Relaxed crystal structures

MgSn2As2 (I41/amd), relaxed in r2SCAN+rVV10:
{"group": "I4_1/amd", "origin": 1, "cell": {"a": 4.363, "c": 30.471}, "sites": [["Mg", "4a", 0, 0, 0], ["As", "8e", 0, 0, 0.2033], ["Sn", "8e", 0, 0, 0.4035]]}

MgCu2As2 (P-3m1), relaxed in r2SCAN+rVV10:
{"group": "P-3m1", "cell": {"a": 3.806, "c": 6.834}, "sites": [["Mg", "1a", 0, 0, 0], ["Cu", "2d", "1/3", "2/3", 0.6033], ["As", "2d", "1/3", "2/3", 0.2493]]}

MgCd2As2 (P42/nmc), relaxed in r2SCAN+rVV10:
{"group": "P4_2/nmc", "origin": 1, "cell": {"a": 4.449, "c": 12.466}, "sites": [["Mg", "2a", 0, 0, 0], ["Cd", "4c", 0, 0, 0.2711], ["As", "4d", 0, 0.5, 0.1166]]}

MgCr2As2 (P42/nmc), relaxed in r2SCAN+rVV10:
{"group": "P4_2/nmc", "origin": 1, "cell": {"a": 3.978, "c": 12.978}, "sites": [["Mg", "2a", 0, 0, 0], ["Cr", "4c", 0, 0, 0.2492], ["As", "4d", 0, 0.5, 0.1306]]}

MgHg2As2 (P42/nmc), relaxed in r2SCAN+rVV10:
{"group": "P4_2/nmc", "origin": 1, "cell": {"a": 4.626, "c": 12.059}, "sites": [["Mg", "2a", 0, 0, 0], ["Hg", "4c", 0, 0, 0.3053], ["As", "4d", 0, 0.5, 0.1059]]}

Na2MgAs2 (P4/mbm), relaxed in r2SCAN+rVV10:
{"group": "P4/mbm", "cell": {"a": 6.864, "c": 4.7}, "sites": [["Mg", "2a", 0, 0, 0], ["As", "4g", 0.1295, 0.6295, 0], ["Na", "4h", 0.3352, 0.8352, 0.5]]}

Li2MgAs2 (P4/mbm), relaxed in r2SCAN+rVV10:
{"group": "P4/mbm", "cell": {"a": 6.698, "c": 4.191}, "sites": [["Mg", "2a", 0, 0, 0], ["As", "4g", 0.1306, 0.6306, 0], ["Li", "4h", 0.3414, 0.8414, 0.5]]}

Li2MgAs2 (R-3m), relaxed in r2SCAN+rVV10:
{"group": "R-3m", "cell": {"a": 4.294, "c": 16.192}, "sites": [["Mg", "3a", 0, 0, 0], ["As", "6c", 0, 0, 0.4206], ["Li", "6c", 0, 0, 0.2101]]}

Li2MgAs2 (C2/m), relaxed in r2SCAN+rVV10:
{"group": "C2/m", "cell": {"a": 7.458, "b": 4.322, "c": 5.724, "beta": 110.62}, "sites": [["Mg", "2a", 0, 0, 0], ["As", "4i", 0.4044, 0, 0.2648], ["Li", "4i", 0.7668, 0, 0.3621]]}

Li2MgAs2 (C2/m), relaxed in r2SCAN+rVV10:
{"group": "C2/m", "cell": {"a": 7.472, "b": 4.277, "c": 6.022, "beta": 116.38}, "sites": [["Mg", "2a", 0, 0, 0], ["As", "4i", 0.4275, 0, 0.2624], ["Li", "4i", 0.7967, 0, 0.3697]]}

Li2MgAs2 (P63mc), relaxed in r2SCAN+rVV10:
{"group": "P6_3mc", "cell": {"a": 4.403, "c": 11.741}, "sites": [["Li", "2a", 0, 0, 0], ["Li", "2b", "1/3", "2/3", 0.3813], ["Mg", "2b", "1/3", "2/3", 0.7037], ["As", "2b", "1/3", "2/3", 0.1468], ["As", "2b", "1/3", "2/3", 0.9326]]}

Li2MgAs2 (P31m), relaxed in r2SCAN+rVV10:
{"group": "P31m", "cell": {"a": 7.319, "c": 5.81}, "sites": [["Mg", "3c", 0.6174, 0, 0.5], ["Li", "3c", 0.2834, 0, 0.2197], ["Li", "3c", 0.3045, 0, 0.7892], ["As", "2b", "1/3", "2/3", 0.2191], ["As", "2b", "1/3", "2/3", 0.7784], ["As", "1a", 0, 0, 0.5313], ["As", "1a", 0, 0, 0.9703]]}

Li2MgAs2 (Cmc21), relaxed in r2SCAN+rVV10:
{"group": "Cmc2_1", "cell": {"a": 4.528, "b": 7.813, "c": 10.881}, "sites": [["Li", "4a", 0, 0.093, 0], ["Li", "4a", 0, 0.2324, 0.4185], ["Mg", "4a", 0, 0.6355, 0.2156], ["As", "4a", 0, 0.3008, 0.1786], ["As", "4a", 0, 0.5628, 0.4674]]}

Li2MgAs2 (Cm), relaxed in r2SCAN+rVV10:
{"group": "Cm", "cell": {"a": 11.139, "b": 4.198, "c": 8.106, "beta": 107.78}, "sites": [["Li", "2a", 0, 0, 0], ["Li", "2a", 0.0358, 0, 0.7034], ["Li", "2a", 0.2881, 0, 0.0064], ["Li", "2a", 0.6385, 0, 0.2611], ["Mg", "2a", 0.3594, 0, 0.4107], ["Mg", "2a", 0.7299, 0, 0.6716], ["As", "2a", 0.1254, 0, 0.4508], ["As", "2a", 0.3981, 0, 0.7522], ["As", "2a", 0.6281, 0, 0.9313], ["As", "2a", 0.8985, 0, 0.241]]}
